Relaxed structures: Fm-3m BaF2(110) on I41/amd TiO2(101)

3 cells of BaF2(110) on 4 of TiO2(101), with [1-1-2] along [010]; the film is strained by +0.4% and −3.9% in the plane and +1.7% along its normal. The learned potential PET-MAD placed the film on the substrate, for up to three pairs of terminations. DFT then relaxed up to 6 Å on each side of the interface, with the rest of the substrate held and the rest of the film rigid, and the same atoms of each slab alone.

The interface (27 Ba, 54 F, 96 O and 48 Ti atoms), relaxed in r2SCAN+rVV10:
225
Lattice="-7.5706 0 0 0 -10.2416 0 0 0 53.76" pbc="T T F"
O -3.79 -9.292 6.915
O -0.004 -9.292 6.915
O -5.682 -4.171 6.915
O -1.897 -4.171 6.915
O -5.68 -7.179 7.548
O -1.895 -7.179 7.548
O -3.788 -2.058 7.548
O -0.002 -2.058 7.548
Ti -3.789 -7.681 7.769
Ti -0.004 -7.681 7.769
Ti -5.682 -2.56 7.769
Ti -1.896 -2.56 7.769
O -3.788 -5.726 8.319
O -0.003 -5.726 8.319
Ti -5.687 -5.349 8.337
Ti -1.901 -5.349 8.337
O -5.681 -0.605 8.319
O -1.896 -0.605 8.319
Ti -3.794 -0.228 8.337
Ti -0.009 -0.228 8.337
O -3.787 -8.616 9.278
O -0.002 -8.616 9.278
O -5.68 -3.495 9.278
O -1.895 -3.495 9.278
O -5.679 -5.74 10.376
O -1.894 -5.74 10.376
O -3.787 -0.619 10.376
O -0.001 -0.619 10.376
Ti -7.567 -9.104 11.173
Ti -3.781 -9.104 11.173
Ti -5.674 -3.983 11.173
Ti -1.889 -3.983 11.173
O -5.678 -8.701 11.299
O -1.893 -8.701 11.299
O -3.785 -3.581 11.299
O 0 -3.581 11.299
O -3.785 -7.223 11.855
O 0 -7.223 11.855
O -5.678 -2.102 11.855
O -1.893 -2.102 11.855
Ti -5.678 -6.856 12.001
Ti -1.893 -6.856 12.001
Ti -3.785 -1.735 12.001
Ti 0 -1.735 12.001
O -3.785 -10.133 12.734
O 0 -10.133 12.734
O -5.678 -5.012 12.734
O -1.893 -5.012 12.734
O -5.678 -7.189 13.905
O -1.893 -7.189 13.905
O -3.785 -2.068 13.905
O 0 -2.068 13.905
Ti -5.678 -5.345 14.639
Ti -1.893 -5.345 14.639
Ti -3.785 -0.224 14.639
Ti 0 -0.224 14.639
O -5.678 -10.099 14.785
O -1.893 -10.099 14.785
O -3.785 -4.978 14.785
O 0 -4.978 14.785
O -3.785 -8.622 15.372
O 0 -8.622 15.372
O -5.678 -3.501 15.372
O -1.893 -3.501 15.372
Ti -5.678 -8.255 15.518
Ti -1.893 -8.255 15.518
Ti -3.785 -3.134 15.518
Ti 0 -3.134 15.518
O -5.678 -6.411 16.251
O -1.893 -6.411 16.251
O -3.785 -1.291 16.251
O 0 -1.291 16.251
O -5.678 -8.588 17.422
O -1.893 -8.588 17.422
O -3.785 -3.467 17.422
O 0 -3.467 17.422
Ti -5.678 -6.744 18.156
Ti -1.893 -6.744 18.156
Ti -3.785 -1.623 18.156
Ti 0 -1.623 18.156
O -3.785 -6.377 18.302
O 0 -6.377 18.302
O -5.678 -1.256 18.302
O -1.893 -1.256 18.302
O -3.785 -10.021 18.889
O 0 -10.021 18.889
O -5.678 -4.9 18.889
O -1.893 -4.9 18.889
Ti -5.678 -9.654 19.035
Ti -1.893 -9.654 19.035
Ti -3.785 -4.533 19.035
Ti 0 -4.533 19.035
O -5.678 -7.81 19.769
O -1.893 -7.81 19.769
O -3.785 -2.69 19.769
O 0 -2.69 19.769
O -5.678 -9.987 20.94
O -1.893 -9.987 20.94
O -3.785 -4.866 20.94
O 0 -4.866 20.94
Ti -5.678 -8.143 21.673
Ti -1.893 -8.143 21.673
Ti -3.785 -3.022 21.673
Ti 0 -3.022 21.673
O -3.791 -7.786 21.806
O -0.006 -7.778 21.8
O -5.671 -2.662 21.803
O -1.891 -2.662 21.812
O -7.567 -1.178 22.336
O -5.685 -6.305 22.399
O -1.898 -6.304 22.381
O -3.777 -1.188 22.435
Ti 0 -5.903 22.48
Ti -5.683 -0.805 22.535
Ti -1.891 -0.772 22.497
Ti -3.787 -5.917 22.551
O -5.703 -9.242 23.28
O -1.92 -9.241 23.3
O -7.548 -4.119 23.299
O -3.779 -4.133 23.287
O -0.053 -6.329 24.38
O -5.757 -1.226 24.426
O -1.721 -1.192 24.4
O -3.796 -6.349 24.451
Ti -5.729 -9.586 25.227
Ti -1.959 -9.588 25.325
O -3.812 -9.188 25.32
Ti -7.552 -4.475 25.291
Ti -3.762 -4.491 25.266
O -1.855 -4.095 25.332
O -0.052 -9.219 25.357
O -5.67 -4.103 25.383
O -3.73 -2.587 25.823
Ti -0.034 -7.275 25.868
Ti -1.864 -2.152 25.876
O -5.752 -7.732 25.991
Ti -3.862 -7.278 26.096
Ti -5.622 -2.164 26.052
O -1.903 -7.793 26.21
O -7.558 -2.698 26.257
O -5.664 -0.43 26.729
O -0.067 -5.664 26.764
O -3.705 -5.588 26.784
O -2.051 -0.564 26.775
F -5.161 -2.683 27.885
F -4.034 -7.948 27.957
Ba -4.31 -0.148 29.005
Ba -1.907 -6.746 29.061
F -2.098 -4.12 29.173
Ba -7.182 -3.575 29.15
F -7.042 -6.113 29.418
F -2.063 -9.242 29.482
F -6.589 -1.16 29.671
F -5.518 -9.353 31.215
F -3.219 -6.153 31.259
F -5.719 -4.195 31.297
F -3.214 -0.988 31.269
Ba -0.615 -0.044 31.297
F -0.661 -7.664 31.439
Ba -5.762 -6.838 31.438
Ba -3.194 -3.53 31.425
F -0.733 -2.717 31.42
Ba -4.435 -0.052 33.51
F -1.921 -9.529 33.559
F -4.458 -7.683 33.602
Ba -1.933 -6.92 33.573
F -6.973 -6.038 33.594
F -1.956 -4.309 33.575
Ba -6.986 -3.43 33.575
F -4.453 -2.666 33.59
F -6.953 -0.819 33.557
F -5.71 -9.484 35.789
F -0.674 -7.69 35.79
Ba -5.716 -6.881 35.79
F -3.187 -6.07 35.789
F -5.721 -4.276 35.79
Ba -3.192 -3.467 35.79
F -0.663 -2.656 35.789
F -3.197 -0.863 35.79
Ba -0.669 -0.053 35.79
F -1.925 -9.484 38.002
F -4.459 -7.69 38.002
Ba -1.931 -6.881 38.002
F -6.972 -6.07 38.002
F -1.936 -4.276 38.002
Ba -6.978 -3.467 38.002
F -4.448 -2.656 38.002
F -6.983 -0.863 38.002
Ba -4.454 -0.053 38.002
F -5.71 -9.484 40.214
F -0.674 -7.69 40.215
Ba -5.716 -6.881 40.215
F -3.187 -6.07 40.214
F -5.721 -4.276 40.215
Ba -3.192 -3.467 40.215
F -0.663 -2.656 40.214
F -3.197 -0.863 40.215
Ba -0.669 -0.053 40.215
F -1.917 -9.493 42.447
F -4.462 -7.682 42.447
Ba -1.931 -6.882 42.418
F -6.964 -6.08 42.447
F -1.939 -4.268 42.447
Ba -6.978 -3.468 42.418
F -4.441 -2.666 42.447
F -6.986 -0.855 42.447
Ba -4.455 -0.054 42.418
F -5.696 -9.492 44.644
F -0.685 -7.684 44.642
F -3.172 -6.078 44.644
F -5.732 -4.27 44.642
F -0.648 -2.664 44.644
F -3.209 -0.856 44.642
Ba -5.716 -6.883 44.718
Ba -3.193 -3.469 44.718
Ba -0.669 -0.055 44.718
Ba -1.929 -6.884 46.744
Ba -6.976 -3.47 46.744
Ba -4.452 -0.056 46.744
F -2.014 -9.447 46.831
F -4.362 -7.735 46.827
F -7.061 -6.033 46.831
F -1.838 -4.321 46.827
F -4.537 -2.619 46.831
F -6.886 -0.907 46.827

The strained slab of Fm-3m BaF2(110) alone (27 Ba and 54 F atoms), relaxed in r2SCAN+rVV10:
81
Lattice="-7.5706 0 0 0 -10.2416 0 0 0 30.72" pbc="T T F"
F -2.023 -9.445 6.532
F -4.371 -7.733 6.536
F -7.07 -6.031 6.532
F -1.848 -4.319 6.536
F -4.546 -2.617 6.532
F -6.895 -0.905 6.536
Ba -1.938 -6.881 6.618
Ba -6.985 -3.467 6.618
Ba -4.461 -0.054 6.618
Ba -5.726 -6.88 8.645
Ba -3.202 -3.466 8.645
Ba -0.678 -0.052 8.645
F -5.705 -9.49 8.718
F -0.695 -7.681 8.72
F -3.181 -6.076 8.718
F -5.742 -4.267 8.72
F -0.658 -2.662 8.718
F -3.218 -0.853 8.72
F -1.927 -9.49 10.915
F -4.473 -7.679 10.915
Ba -1.941 -6.88 10.944
F -6.974 -6.076 10.915
F -1.949 -4.265 10.915
Ba -6.988 -3.466 10.944
F -4.451 -2.663 10.915
F -6.996 -0.851 10.915
Ba -4.465 -0.052 10.944
F -5.72 -9.481 13.147
F -0.684 -7.687 13.147
Ba -5.726 -6.878 13.148
F -3.196 -6.067 13.147
F -5.731 -4.273 13.147
Ba -3.202 -3.464 13.148
F -0.673 -2.653 13.147
F -3.207 -0.859 13.147
Ba -0.679 -0.05 13.148
F -1.935 -9.481 15.36
F -4.469 -7.687 15.36
Ba -1.941 -6.878 15.36
F -6.982 -6.067 15.36
F -1.945 -4.273 15.36
Ba -6.988 -3.464 15.36
F -4.458 -2.653 15.36
F -6.992 -0.859 15.36
Ba -4.464 -0.05 15.36
F -5.72 -9.481 17.572
F -0.684 -7.687 17.572
Ba -5.726 -6.878 17.573
F -3.196 -6.067 17.572
F -5.731 -4.273 17.572
Ba -3.202 -3.464 17.573
F -0.673 -2.653 17.572
F -3.207 -0.859 17.572
Ba -0.679 -0.05 17.573
F -1.927 -9.49 19.805
F -4.472 -7.679 19.804
Ba -1.941 -6.879 19.775
F -6.974 -6.077 19.805
F -1.949 -4.265 19.804
Ba -6.988 -3.465 19.775
F -4.451 -2.663 19.805
F -6.996 -0.852 19.804
Ba -4.465 -0.051 19.775
F -5.705 -9.489 22.002
F -0.695 -7.681 22
F -3.182 -6.075 22.002
F -5.742 -4.267 22
F -0.658 -2.662 22.002
F -3.218 -0.853 22
Ba -5.726 -6.88 22.075
Ba -3.203 -3.466 22.075
Ba -0.679 -0.052 22.075
Ba -1.939 -6.881 24.102
Ba -6.986 -3.467 24.102
Ba -4.462 -0.053 24.102
F -2.023 -9.444 24.188
F -4.372 -7.732 24.185
F -7.071 -6.03 24.188
F -1.848 -4.318 24.185
F -4.547 -2.616 24.188
F -6.895 -0.904 24.185
